Relaxed point defects in CuLaO2 (R-3m)

Each is one defect in a periodic cell, named by the atoms that it adds and removes. Nearby atoms may have rearranged, and its site needn't be the most stable one. Unless it was free, the lattice is the bulk crystal's, which may come from another functional.

One O vacancy (Cu12La12O23, charge +2), loosely relaxed in r2SCAN:
47
Lattice="-7.7055 2.2244 -5.6303 -1.9264 -7.7853 -5.6303 -9.6318 1.1122 5.6303" pbc="T T T"
La -9.647 -3.178 -8.342
O -7.799 -4.502 -7.555
O -11.499 -4.495 -7.518
O -9.643 -1.107 -7.359
Cu -11.576 -4.452 -5.709
Cu -15.659 -4.386 -5.665
Cu -7.701 -4.438 -5.747
Cu -3.889 -4.436 -5.607
Cu -5.792 -1.156 -5.607
Cu -13.486 -1.12 -5.623
Cu -9.691 -1.116 -5.556
O -15.425 -4.502 -3.875
O -11.645 -4.446 -3.907
O -7.626 -4.403 -3.947
O -3.852 -4.44 -3.803
O -13.495 -1.122 -3.819
O -9.7 -1.111 -3.757
O -5.771 -1.122 -3.803
O -11.588 2.163 -3.759
La -9.601 -5.544 -3.171
La -15.436 -2.24 -2.889
La -5.8 -5.566 -2.823
La -11.618 -2.28 -2.782
La -7.72 -2.24 -2.819
La -3.877 -2.236 -2.791
La -13.558 1.084 -2.783
La -13.441 -5.565 -2.71
La -5.647 1.025 -2.73
La -9.818 1.007 -2.626
O -7.712 0.08 -1.896
O -7.817 -6.62 -1.842
O -9.643 -3.454 -1.84
O -5.809 -3.355 -1.794
O -13.557 -3.346 -1.78
O -15.456 -0.058 -1.781
O -11.634 -0.045 -1.693
O -3.858 -0.005 -1.731
Cu -10.373 -5.977 -0.304
Cu -7.704 -0.01 -0.087
Cu -9.709 -3.576 -0.032
Cu -11.585 -0.024 0.111
Cu -3.885 -0.043 0.072
O -7.736 -0.079 1.716
O -9.691 -3.322 1.76
O -11.538 0.012 1.91
La -9.613 -1.069 2.911
O -9.506 1.183 3.935

One O vacancy (Cu12La12O23, charge +1, atomic moments summing to 0.5 μB), loosely relaxed in r2SCAN:
47
Lattice="-7.7055 2.2244 -5.6303 -1.9264 -7.7853 -5.6303 -9.6318 1.1122 5.6303" pbc="T T T"
La -9.618 -3.216 -8.433
O -11.471 -4.506 -7.52
O -7.784 -4.492 -7.515
O -9.64 -1.121 -7.396
Cu -11.504 -4.473 -5.706
Cu -7.718 -4.457 -5.706
Cu -15.687 -4.4 -5.643
Cu -3.859 -4.446 -5.613
Cu -13.485 -1.114 -5.616
Cu -9.674 -1.134 -5.591
Cu -5.794 -1.116 -5.617
O -11.607 -4.436 -3.903
O -7.64 -4.414 -3.902
O -15.393 -4.475 -3.842
O -3.868 -4.436 -3.807
O -13.485 -1.114 -3.812
O -9.67 -1.121 -3.79
O -5.777 -1.132 -3.812
La -9.617 -5.553 -2.998
La -15.431 -2.231 -2.864
La -13.451 -5.559 -2.759
La -5.796 -5.567 -2.796
La -11.591 -2.268 -2.79
La -7.717 -2.236 -2.797
La -3.875 -2.233 -2.786
La -13.537 1.105 -2.787
La -5.678 1.065 -2.81
La -9.765 1.038 -2.737
O -7.714 0.1 -1.884
O -7.785 -6.644 -1.824
O -9.646 -3.417 -1.827
O -13.519 -3.341 -1.785
O -5.803 -3.35 -1.785
O -15.439 -0.02 -1.789
O -3.872 0.01 -1.768
O -11.575 -0.012 -1.742
Cu -7.692 0.041 -0.071
Cu -10.796 -6.238 -0.039
Cu -9.716 -3.61 -0.015
Cu -3.892 -0.013 0.038
Cu -11.573 -0.016 0.065
O -7.715 -0.054 1.732
O -9.646 -3.305 1.784
O -3.879 -0.027 1.838
O -11.561 0.002 1.865
La -9.62 -1.08 2.867
O -9.549 1.159 3.871

One La vacancy (Cu12La11O24, charge -3), loosely relaxed in r2SCAN:
47
Lattice="-7.7055 2.2244 -5.6303 -1.9264 -7.7853 -5.6303 -9.6318 1.1122 5.6303" pbc="T T T"
O -9.611 -5.557 -9.411
La -9.636 -3.338 -8.449
O -11.526 -4.48 -7.507
O -7.726 -4.461 -7.483
O -9.647 -1.13 -7.463
O -15.069 -4.64 -7.295
Cu -11.717 -4.374 -5.724
Cu -7.536 -4.343 -5.708
Cu -9.622 -1.092 -5.67
Cu -3.853 -4.44 -5.607
Cu -13.463 -1.091 -5.6
Cu -5.784 -1.141 -5.601
Cu -7.875 2.112 -5.555
Cu -15.246 -4.533 -5.537
O -11.895 -4.268 -3.967
O -7.34 -4.239 -3.958
O -9.621 -1.095 -3.885
O -15.438 -4.433 -3.754
O -3.826 -4.44 -3.814
O -17.33 -1.154 -3.758
O -13.488 -1.115 -3.802
O -5.758 -1.108 -3.808
La -13.416 -5.571 -2.827
La -5.841 -5.571 -2.809
La -11.511 -2.287 -2.829
La -7.751 -2.279 -2.807
La -15.385 -2.217 -2.818
La -3.845 -2.228 -2.818
La -9.651 1.09 -2.817
La -5.778 1.102 -2.821
La -13.521 1.17 -2.807
O -7.708 0.035 -1.873
O -13.492 -3.333 -1.764
O -5.749 -3.317 -1.763
O -15.422 -0.021 -1.758
O -11.552 -0.005 -1.841
O -3.879 -0.016 -1.825
O -9.629 -2.948 -1.667
Cu -7.707 -0.195 -0.092
Cu -11.583 -0.03 -0.044
Cu -3.848 -0.018 -0.032
Cu -9.626 -3.155 0.09
O -7.704 -0.4 1.665
O -11.59 -0.025 1.748
O -3.837 -0.017 1.755
La -9.599 -1.052 2.799
O -9.994 0.896 3.956

One La vacancy (Cu12La11O24, charge -2, atomic moments summing to 1 μB), loosely relaxed in r2SCAN:
47
Lattice="-7.7055 2.2244 -5.6303 -1.9264 -7.7853 -5.6303 -9.6318 1.1122 5.6303" pbc="T T T"
O -9.616 -5.558 -9.417
La -9.635 -3.336 -8.447
O -11.531 -4.475 -7.502
O -7.721 -4.46 -7.479
O -9.645 -1.132 -7.457
O -15.059 -4.635 -7.285
Cu -11.714 -4.38 -5.725
Cu -7.539 -4.346 -5.71
Cu -9.627 -1.097 -5.665
Cu -3.847 -4.439 -5.609
Cu -13.467 -1.094 -5.603
Cu -5.778 -1.139 -5.605
Cu -7.873 2.115 -5.556
Cu -15.251 -4.525 -5.539
O -11.907 -4.271 -3.98
O -7.372 -4.259 -3.964
O -9.622 -1.101 -3.878
O -15.434 -4.435 -3.763
O -3.823 -4.446 -3.816
O -17.33 -1.15 -3.766
O -13.49 -1.117 -3.806
O -5.761 -1.105 -3.812
La -13.424 -5.569 -2.811
La -5.834 -5.562 -2.824
La -11.517 -2.282 -2.827
La -7.739 -2.278 -2.825
La -15.376 -2.213 -2.806
La -3.849 -2.231 -2.819
La -9.662 1.087 -2.83
La -5.776 1.1 -2.822
La -13.517 1.161 -2.808
O -7.71 0.03 -1.868
O -13.489 -3.334 -1.766
O -5.76 -3.323 -1.764
O -15.419 -0.019 -1.762
O -11.548 -0.005 -1.832
O -3.879 -0.013 -1.823
O -9.618 -2.944 -1.657
Cu -7.721 -0.179 -0.092
Cu -11.575 -0.029 -0.036
Cu -3.855 -0.02 -0.031
Cu -9.614 -3.167 0.088
O -7.716 -0.403 1.653
O -11.578 -0.02 1.756
O -3.842 -0.013 1.757
La -9.602 -1.06 2.819
O -9.962 0.916 3.958

One Cu vacancy (Cu11La12O24, charge -1), loosely relaxed in r2SCAN:
47
Lattice="-7.7055 2.2244 -5.6303 -1.9264 -7.7853 -5.6303 -9.6318 1.1122 5.6303" pbc="T T T"
O -9.623 -5.556 -9.309
La -9.624 -3.383 -8.493
O -15.421 -4.447 -7.436
O -11.601 -4.416 -7.429
O -7.66 -4.419 -7.431
O -9.633 -1.117 -7.422
Cu -15.389 -4.453 -5.638
Cu -11.593 -4.388 -5.633
Cu -7.697 -4.439 -5.637
Cu -3.89 -4.396 -5.634
Cu -9.631 -1.137 -5.627
O -7.726 -4.46 -3.84
O -15.403 -4.447 -3.842
O -11.564 -4.395 -3.838
O -3.867 -4.44 -3.836
O -13.461 -1.098 -3.832
O -9.625 -1.107 -3.83
O -5.771 -1.134 -3.83
La -5.817 1.142 -2.861
La -13.446 -5.588 -2.776
La -9.702 -5.6 -2.792
La -5.797 -5.563 -2.835
La -15.41 -2.222 -2.848
La -11.547 -2.209 -2.799
La -7.72 -2.238 -2.832
La -3.848 -2.229 -2.786
La -13.467 1.115 -2.797
La -9.556 1.146 -2.836
O -13.491 -3.317 -1.801
O -9.639 -3.344 -1.806
O -5.802 -3.347 -1.801
O -7.693 -0.054 -1.796
O -15.396 -0.012 -1.796
O -11.537 0.013 -1.795
O -3.859 -0.002 -1.793
Cu -9.63 -3.313 -0.008
Cu -5.78 -3.334 -0.002
Cu -15.372 -0.057 0.002
Cu -7.665 -0.061 0
Cu -11.565 -0.007 0.002
Cu -3.87 0.004 0.003
O -9.626 -3.335 1.787
O -11.603 -0.027 1.797
O -7.658 -0.033 1.795
O -3.837 -0.003 1.801
La -9.636 -1.066 2.854
O -9.642 1.108 3.674

One interstitial O atom (Cu12La12O25, charge -2), loosely relaxed in r2SCAN:
49
Lattice="-7.7055 2.2244 -5.6303 -1.9264 -7.7853 -5.6303 -9.6318 1.1122 5.6303" pbc="T T T"
Cu -9.596 -5.537 -11.202
O -9.62 -5.556 -9.404
La -9.645 -3.334 -8.394
O -15.4 -4.457 -7.398
O -11.582 -4.488 -7.383
O -7.683 -4.436 -7.394
Cu -9.684 -1.107 -5.667
Cu -15.413 -4.464 -5.597
Cu -11.556 -4.481 -5.584
Cu -7.697 -4.441 -5.601
O -13.469 -1.107 -3.854
O -9.65 -1.128 -3.856
O -3.842 -4.65 -3.819
O -7.708 -4.451 -3.803
O -15.425 -4.449 -3.8
O -11.519 -4.449 -3.786
O -5.94 -1.018 -3.813
La -3.839 -2.229 -3.25
La -9.619 -5.555 -2.774
La -5.758 -5.562 -2.805
La -15.379 -2.214 -2.751
La -7.704 -2.205 -2.799
La -9.642 1.1 -2.81
La -5.777 1.097 -2.768
La -13.483 -5.58 -2.744
La -11.572 -2.214 -2.747
La -13.481 1.084 -2.738
O -13.476 -3.377 -1.876
O -15.443 0.017 -1.869
O -11.506 0.028 -1.869
O -9.636 -3.327 -1.763
O -5.765 -3.327 -1.848
O -1.975 -3.321 -1.845
O -3.866 -0.054 -1.842
O -7.741 0.003 -1.754
Cu -13.461 -3.281 -0.028
Cu -9.65 -3.34 0.037
Cu -5.748 -3.316 -0.037
Cu -15.353 -0.032 -0.021
Cu -11.623 -0.037 -0.016
Cu -7.703 0.02 0.045
Cu -3.877 -0.043 -0.034
O -13.485 -1.125 0.111
O -9.637 -3.358 1.835
O -7.67 0.029 1.844
O -3.876 -0.01 1.777
O -11.392 0.097 1.822
La -9.643 -1.1 2.881
O -9.584 1.138 3.892

One interstitial O atom (Cu12La12O25, charge -1, atomic moments summing to 1 μB), loosely relaxed in r2SCAN:
49
Lattice="-7.7055 2.2244 -5.6303 -1.9264 -7.7853 -5.6303 -9.6318 1.1122 5.6303" pbc="T T T"
Cu -9.591 -5.536 -11.211
O -9.61 -5.552 -9.416
La -9.65 -3.332 -8.398
O -9.678 -1.091 -7.463
O -15.414 -4.464 -7.411
O -11.585 -4.5 -7.404
O -7.688 -4.438 -7.41
Cu -9.683 -1.112 -5.66
Cu -15.41 -4.48 -5.612
Cu -11.578 -4.473 -5.605
Cu -7.703 -4.44 -5.613
O -13.46 -1.101 -3.853
O -9.651 -1.134 -3.855
O -3.854 -4.584 -3.807
O -15.414 -4.486 -3.814
O -11.553 -4.452 -3.805
O -7.715 -4.453 -3.812
O -5.9 -1.054 -3.803
La -3.844 -2.221 -3.083
La -9.634 1.102 -2.87
La -9.63 -5.566 -2.802
La -5.769 -5.567 -2.815
La -15.408 -2.23 -2.838
La -11.568 -2.222 -2.778
La -7.71 -2.214 -2.802
La -13.483 1.089 -2.765
La -5.782 1.095 -2.765
La -13.478 -5.557 -2.711
O -13.504 -3.333 -1.852
O -9.647 -3.34 -1.778
O -5.763 -3.329 -1.838
O -3.859 -0.052 -1.83
O -15.423 -0.026 -1.843
O -11.487 0.032 -1.821
O -7.754 0.005 -1.769
Cu -9.654 -3.33 0.021
Cu -5.744 -3.317 -0.031
Cu -13.497 -3.154 -0.008
Cu -15.266 -0.12 -0.001
Cu -11.671 -0.075 0.011
Cu -7.712 -0.004 0.029
Cu -3.877 -0.046 -0.027
O -13.365 -1.026 0.147
O -9.66 -3.333 1.819
O -7.688 -0.004 1.829
O -3.879 -0.017 1.778
O -11.392 0.093 1.824
La -9.623 -1.113 2.907
O -9.588 1.133 3.886

One interstitial La atom (Cu12La13O24, charge +3), loosely relaxed in r2SCAN:
49
Lattice="-7.7055 2.2244 -5.6303 -1.9264 -7.7853 -5.6303 -9.6318 1.1122 5.6303" pbc="T T T"
O -9.686 -5.522 -9.48
La -9.648 -3.309 -8.418
O -15.404 -4.446 -7.485
O -11.577 -4.405 -7.472
O -7.704 -4.419 -7.474
O -9.57 -1.121 -7.361
Cu -15.386 -4.452 -5.686
Cu -11.61 -4.53 -5.682
Cu -7.693 -4.393 -5.661
Cu -2.155 -7.615 -5.641
Cu -3.771 -5.503 -5.602
Cu -13.556 -1.158 -5.587
Cu -9.447 -1.1 -5.575
Cu -6.025 -0.973 -5.542
O -3.798 -4.273 -4.014
O -11.575 -4.488 -3.884
O -15.424 -4.444 -3.882
O -7.716 -4.413 -3.855
O -5.571 -1.215 -3.794
O -13.514 -1.114 -3.805
O -9.556 -1.059 -3.794
La -11.483 -2.245 -3.077
La -15.493 -2.231 -2.996
La -13.498 -5.56 -2.935
La -13.505 1.15 -2.903
La -9.646 -5.554 -2.81
La -5.801 -5.525 -2.834
La -7.702 -2.229 -2.77
La -9.599 1.138 -2.789
La -5.796 1.152 -2.824
La -3.844 -2.141 -2.219
O -9.685 -3.313 -1.844
O -7.678 0.032 -1.798
O -5.803 -3.362 -1.743
O -15.327 -0.097 -1.682
O -3.827 0.171 -1.719
O -13.439 -3.219 -1.58
O -11.728 -0.191 -1.637
Cu -9.719 -3.273 -0.042
La -13.355 -1.489 -0.009
Cu -7.833 0.017 0
Cu -11.099 0.217 0.053
Cu -3.642 0.263 0.068
O -9.679 -3.275 1.764
O -11.71 -0.127 1.777
O -7.762 -0.015 1.807
O -3.819 0.007 1.836
La -9.641 -1.096 2.84
O -9.729 1.151 3.824

One interstitial La atom (Cu12La13O24, charge +2, atomic moments summing to 0.7 μB), loosely relaxed in r2SCAN:
49
Lattice="-7.7055 2.2244 -5.6303 -1.9264 -7.7853 -5.6303 -9.6318 1.1122 5.6303" pbc="T T T"
O -9.646 -5.586 -9.446
La -9.652 -3.331 -8.501
O -15.385 -4.44 -7.478
O -11.583 -4.397 -7.478
O -7.712 -4.416 -7.489
O -9.552 -1.153 -7.373
Cu -11.672 -4.55 -5.682
Cu -15.322 -4.465 -5.671
Cu -7.692 -4.387 -5.678
Cu -2.231 -7.596 -5.623
Cu -3.841 -5.483 -5.558
Cu -13.588 -1.194 -5.612
Cu -9.438 -1.124 -5.587
Cu -6.081 -1.014 -5.561
O -3.78 -4.12 -3.969
O -15.367 -4.454 -3.861
O -11.611 -4.488 -3.876
O -7.73 -4.424 -3.872
O -5.609 -1.237 -3.814
O -13.517 -1.108 -3.831
O -9.566 -1.077 -3.806
O -11.553 2.156 -3.788
La -11.506 -2.241 -3.063
La -15.482 -2.237 -2.974
La -5.794 -5.56 -2.923
La -13.485 1.148 -2.909
La -13.495 -5.553 -2.753
La -9.654 -5.568 -2.804
La -7.707 -2.243 -2.78
La -9.604 1.13 -2.804
La -5.778 1.13 -2.846
La -3.858 -2.181 -2.212
O -9.695 -3.319 -1.855
O -5.834 -3.414 -1.766
O -7.675 0.002 -1.803
O -15.358 -0.081 -1.702
O -3.884 0.095 -1.729
O -13.425 -3.063 -1.553
O -11.695 -0.154 -1.624
Cu -9.714 -3.281 -0.055
La -13.317 -1.408 0.028
Cu -7.826 0.009 -0.008
Cu -11.105 0.343 0.067
Cu -3.503 0.313 0.067
O -9.665 -3.282 1.748
O -11.693 -0.072 1.793
O -7.742 -0.013 1.796
La -9.642 -1.088 2.827
O -9.666 1.103 3.824

One interstitial Cu atom (Cu13La12O24, charge +1), loosely relaxed in r2SCAN:
49
Lattice="-7.7055 2.2244 -5.6303 -1.9264 -7.7853 -5.6303 -9.6318 1.1122 5.6303" pbc="T T T"
O -9.64 -5.564 -9.547
La -9.636 -3.344 -8.541
O -11.491 -4.46 -7.464
O -7.795 -4.498 -7.491
O -15.473 -4.433 -7.429
O -9.575 -1.177 -7.42
Cu -11.495 -4.443 -5.663
Cu -7.703 -4.443 -5.695
Cu -5.804 -1.147 -5.658
Cu -15.458 -4.414 -5.63
Cu -9.556 -1.193 -5.612
Cu -13.492 -1.127 -5.545
Cu -5.784 -3.346 -4.655
O -11.54 -4.436 -3.868
O -7.525 -4.346 -3.892
O -4.016 -4.34 -3.854
O -5.766 -1.321 -3.854
O -15.417 -4.418 -3.835
O -13.501 -1.127 -3.753
O -9.587 -1.148 -3.809
La -13.481 -5.555 -2.885
La -9.637 -5.563 -2.881
La -9.632 1.105 -2.875
La -5.786 1.112 -2.912
La -15.419 -2.232 -2.762
La -11.549 -2.222 -2.815
La -13.485 1.113 -2.81
La -5.78 -5.609 -2.623
La -7.753 -2.201 -2.619
La -3.794 -2.195 -2.577
O -13.455 -3.378 -1.818
O -9.654 -3.396 -1.797
O -15.441 0.042 -1.817
O -11.537 0.012 -1.797
O -7.679 0.065 -1.832
O -3.882 0.076 -1.786
O -5.781 -3.339 -1.706
Cu -11.544 -6.656 -0.086
Cu -9.632 -3.389 0.002
Cu -13.515 -3.335 -0.028
Cu -11.567 -0.01 0.008
Cu -7.671 0.06 -0.032
Cu -3.883 0.087 0.022
O -9.608 -3.361 1.797
O -11.612 -0.032 1.817
O -7.682 0.01 1.763
O -3.859 0.047 1.826
La -9.624 -1.11 2.742
O -9.607 1.13 3.743

O in place of one La atom (Cu12La11O25, charge -1, atomic moments summing to 1.9 μB), loosely relaxed in r2SCAN:
48
Lattice="-7.7055 2.2244 -5.6303 -1.9264 -7.7853 -5.6303 -9.6318 1.1122 5.6303" pbc="T T T"
O -9.545 -5.513 -9.326
La -9.578 -3.285 -8.45
O -11.512 -4.413 -7.524
O -7.648 -4.419 -7.488
O -9.571 -1.111 -7.456
O -15.02 -4.562 -7.315
Cu -11.682 -4.295 -5.771
Cu -7.521 -4.345 -5.724
Cu -9.588 -1.05 -5.664
Cu -15.245 -4.432 -5.588
Cu -13.4 -1.061 -5.611
Cu -8.025 2.042 -5.388
O -11.885 -4.156 -4.052
O -7.38 -4.268 -3.988
O -9.585 -1.054 -3.873
O -15.385 -4.38 -3.817
O -3.77 -4.386 -3.816
O -13.429 -1.079 -3.814
O -5.687 -1.08 -3.82
La -13.401 -5.519 -2.894
La -5.779 -5.518 -2.891
La -7.667 -2.255 -2.888
La -15.305 -2.168 -2.799
La -11.475 -2.246 -2.819
La -3.796 -2.191 -2.759
La -9.627 1.123 -2.797
La -5.699 1.13 -2.832
La -13.455 1.193 -2.798
O -7.654 0.027 -1.894
O -13.44 -3.326 -1.768
O -5.736 -3.312 -1.774
O -15.388 0.031 -1.77
O -11.515 0.016 -1.832
O -3.829 0.047 -1.822
O -9.543 -2.949 -1.699
Cu -7.623 -0.191 -0.14
Cu -13.432 -3.28 0.023
Cu -9.535 -3.215 0.028
Cu -15.347 0.007 0.02
Cu -11.569 -0.023 -0.045
Cu -3.789 0.009 -0.031
O -7.595 -0.443 1.579
O -11.572 -0.012 1.735
O -9.556 -3.363 1.802
O -3.785 0.006 1.76
La -9.547 -1.063 2.72
O -9.34 1.279 3.36
O -10.434 0.638 4.197

O in place of one La atom (Cu12La11O25, charge -3), loosely relaxed in r2SCAN:
48
Lattice="-7.7055 2.2244 -5.6303 -1.9264 -7.7853 -5.6303 -9.6318 1.1122 5.6303" pbc="T T T"
O -9.557 -5.512 -9.333
La -9.603 -3.299 -8.415
O -11.512 -4.442 -7.526
O -7.673 -4.427 -7.486
O -9.594 -1.11 -7.462
O -15.035 -4.599 -7.316
Cu -11.744 -4.294 -5.759
Cu -7.489 -4.326 -5.715
Cu -9.588 -1.046 -5.671
Cu -15.214 -4.495 -5.563
Cu -3.83 -4.418 -5.592
Cu -13.456 -1.069 -5.586
Cu -5.76 -1.101 -5.603
Cu -8.047 2.025 -5.388
O -7.308 -4.223 -3.97
O -11.952 -4.141 -4.021
O -9.607 -1.052 -3.884
O -15.422 -4.391 -3.784
O -3.785 -4.398 -3.801
O -17.295 -1.161 -3.798
O -13.466 -1.091 -3.786
O -5.701 -1.079 -3.811
La -13.422 -5.517 -2.916
La -5.811 -5.536 -2.83
La -11.493 -2.259 -2.817
La -7.71 -2.26 -2.85
La -15.348 -2.189 -2.814
La -3.82 -2.205 -2.764
La -5.727 1.124 -2.794
La -13.488 1.193 -2.797
La -9.642 1.103 -2.746
O -7.67 0.038 -1.909
O -13.477 -3.334 -1.75
O -5.743 -3.297 -1.751
O -15.431 0.016 -1.761
O -11.543 0.008 -1.834
O -3.847 0.024 -1.818
O -9.579 -2.923 -1.699
Cu -7.646 -0.231 -0.141
Cu -11.594 -0.016 -0.046
Cu -3.791 0 -0.027
Cu -9.579 -3.152 0.052
O -7.62 -0.488 1.597
O -11.613 -0.023 1.736
O -3.792 -0.006 1.761
La -9.563 -1.069 2.679
O -9.373 1.267 3.328
O -10.457 0.62 4.196

O in place of one La atom (Cu12La11O25, charge -5), loosely relaxed in r2SCAN:
48
Lattice="-7.7055 2.2244 -5.6303 -1.9264 -7.7853 -5.6303 -9.6318 1.1122 5.6303" pbc="T T T"
O -9.59 -5.529 -9.42
La -9.582 -3.271 -8.472
O -7.727 -4.463 -7.461
O -11.453 -4.399 -7.484
O -9.535 -1.178 -7.361
O -15.12 -4.511 -7.298
Cu -7.53 -4.349 -5.689
Cu -11.652 -4.172 -5.71
Cu -9.535 -1.106 -5.57
Cu -15.261 -4.398 -5.546
Cu -3.845 -4.414 -5.494
Cu -13.558 -1.141 -5.461
Cu -5.748 -1.14 -5.505
Cu -7.961 2.068 -5.548
O -11.917 -3.913 -3.976
O -7.308 -4.218 -3.948
O -15.382 -4.352 -3.763
O -17.248 -1.146 -3.765
O -9.6 -1.039 -3.78
O -11.478 2.223 -3.784
O -3.833 -4.368 -3.692
O -13.472 -1.099 -3.663
O -5.696 -1.145 -3.702
La -13.255 -5.646 -3.15
La -5.699 1.125 -2.862
La -5.805 -5.544 -2.794
La -7.718 -2.25 -2.806
La -15.342 -2.182 -2.661
La -9.576 1.144 -2.653
La -11.509 -2.212 -2.599
La -13.467 1.156 -2.611
La -3.852 -2.224 -2.412
O -7.606 0.066 -1.861
O -11.463 0.073 -1.773
O -13.472 -3.349 -1.653
O -9.541 -3.047 -1.667
O -15.424 0.019 -1.662
O -3.864 0.118 -1.738
O -5.891 -3.385 -1.627
Cu -7.515 -0.216 -0.087
Cu -11.621 -0.03 0.044
Cu -9.527 -3.243 0.084
Cu -3.805 0.085 0.054
O -9.946 0.962 1.019
O -7.441 -0.555 1.649
O -12.035 -0.301 1.805
La -9.604 -0.869 2.474
O -10.113 0.828 3.964

O in place of one La atom (Cu12La11O25, charge -2, atomic moments summing to 1 μB), loosely relaxed in r2SCAN:
48
Lattice="-7.7055 2.2244 -5.6303 -1.9264 -7.7853 -5.6303 -9.6318 1.1122 5.6303" pbc="T T T"
O -9.559 -5.512 -9.323
La -9.599 -3.303 -8.427
O -11.52 -4.436 -7.516
O -7.666 -4.422 -7.474
O -9.596 -1.122 -7.462
O -15.028 -4.587 -7.309
Cu -11.737 -4.298 -5.757
Cu -7.504 -4.327 -5.708
Cu -9.593 -1.051 -5.671
Cu -15.227 -4.469 -5.57
Cu -13.456 -1.074 -5.597
Cu -5.753 -1.104 -5.604
Cu -8.051 2.027 -5.379
O -7.351 -4.244 -3.968
O -11.943 -4.148 -4.029
O -9.609 -1.058 -3.883
O -15.415 -4.391 -3.796
O -3.785 -4.401 -3.804
O -13.465 -1.092 -3.799
O -5.702 -1.081 -3.812
La -13.419 -5.528 -2.889
La -5.796 -5.536 -2.86
La -7.704 -2.245 -2.87
La -15.34 -2.179 -2.801
La -11.494 -2.249 -2.82
La -3.812 -2.203 -2.759
La -9.64 1.103 -2.774
La -5.735 1.126 -2.805
La -13.479 1.186 -2.8
O -7.673 0.03 -1.893
O -13.472 -3.333 -1.754
O -5.755 -3.308 -1.761
O -15.42 0.018 -1.762
O -11.538 0.011 -1.83
O -3.856 0.031 -1.82
O -9.571 -2.932 -1.694
Cu -7.648 -0.222 -0.133
Cu -13.458 -3.306 0.035
Cu -9.569 -3.172 0.044
Cu -11.589 -0.016 -0.043
Cu -3.797 0 -0.029
O -7.623 -0.484 1.594
O -11.605 -0.019 1.737
O -9.587 -3.376 1.819
O -3.797 -0.006 1.76
La -9.572 -1.065 2.715
O -9.371 1.268 3.353
O -10.464 0.623 4.206

O in place of one La atom (Cu12La11O25, charge -4, atomic moments summing to 0.9 μB), loosely relaxed in r2SCAN:
48
Lattice="-7.7055 2.2244 -5.6303 -1.9264 -7.7853 -5.6303 -9.6318 1.1122 5.6303" pbc="T T T"
O -9.404 -5.428 -9.544
La -9.572 -3.298 -8.409
O -11.48 -4.506 -7.602
O -7.648 -4.422 -7.47
O -15.084 -4.58 -7.302
Cu -11.701 -4.362 -5.819
Cu -7.445 -4.298 -5.7
Cu -9.572 -0.991 -5.742
Cu -13.389 -1.042 -5.604
Cu -15.204 -4.49 -5.545
O -11.929 -4.208 -4.067
O -7.274 -4.2 -3.949
O -9.57 -1.23 -3.932
O -15.36 -4.381 -3.763
O -3.779 -4.415 -3.812
O -17.259 -1.147 -3.782
O -13.447 -1.086 -3.807
O -5.723 -1.076 -3.838
La -9.6 1.136 -3.156
La -11.452 -2.256 -2.875
La -3.788 -2.179 -2.856
La -13.342 -5.545 -2.829
La -5.803 -5.532 -2.789
La -15.325 -2.186 -2.816
La -7.712 -2.242 -2.815
La -5.717 1.147 -2.82
La -13.471 1.22 -2.827
O -7.711 0.104 -1.982
O -1.872 -3.286 -1.938
O -3.821 0.021 -1.911
O -11.462 0.051 -1.939
O -13.425 -3.316 -1.758
O -5.667 -3.253 -1.764
O -15.404 0.031 -1.781
O -9.598 -2.968 -1.688
Cu -7.685 -0.173 -0.203
Cu -0.114 -0.104 -0.076
Cu -11.487 0.041 -0.135
Cu -3.713 -0.041 -0.08
Cu -13.438 -3.304 0.029
Cu -15.413 0.017 0.004
Cu -9.577 -3.161 0.067
O -1.869 -0.92 0.121
O -7.642 -0.453 1.546
O -11.527 0.038 1.669
O -3.964 0.125 1.729
La -9.544 -1.007 2.721
O -9.656 1.056 3.747

O in place of one Cu atom (Cu11La12O25, charge -1), loosely relaxed in r2SCAN:
48
Lattice="-7.7055 2.2244 -5.6303 -1.9264 -7.7853 -5.6303 -9.6318 1.1122 5.6303" pbc="T T T"
O -9.816 -5.669 -9.524
La -9.619 -3.365 -8.586
O -15.407 -4.474 -7.453
O -11.587 -4.445 -7.458
O -9.654 -1.164 -7.461
O -7.734 -4.461 -7.446
Cu -15.326 -4.458 -5.655
Cu -11.572 -4.414 -5.655
Cu -9.684 -1.174 -5.661
Cu -7.713 -4.454 -5.647
O -18.288 -3.879 -4.521
O -15.337 -4.447 -3.856
O -11.559 -4.414 -3.855
O -13.499 -1.121 -3.851
O -9.664 -1.106 -3.859
O -7.734 -4.46 -3.846
O -3.886 -4.436 -3.847
O -5.786 -1.15 -3.847
La -5.795 1.142 -2.96
La -5.808 -5.574 -2.853
La -15.443 -2.241 -2.863
La -13.464 -5.593 -2.786
La -11.575 -2.237 -2.842
La -7.742 -2.233 -2.849
La -3.881 -2.237 -2.774
La -13.509 1.104 -2.842
La -9.67 1.082 -2.76
La -9.699 -5.596 -2.738
O -5.829 -3.359 -1.818
O -13.5 -3.313 -1.809
O -9.66 -3.318 -1.818
O -15.403 -0.023 -1.809
O -11.582 -0.009 -1.807
O -7.712 -0.02 -1.823
O -3.915 0.012 -1.823
Cu -5.802 -3.356 -0.019
Cu -13.531 -3.272 -0.013
Cu -9.617 -3.26 -0.021
Cu -15.374 -0.075 -0.013
Cu -11.634 -0.041 -0.006
Cu -7.685 -0.028 -0.02
Cu -3.937 -0.017 -0.023
O -9.598 -3.27 1.779
O -11.649 -0.048 1.789
O -7.676 -0.014 1.779
O -3.86 -0.031 1.778
La -9.651 -1.061 2.849
O -9.666 1.106 3.636
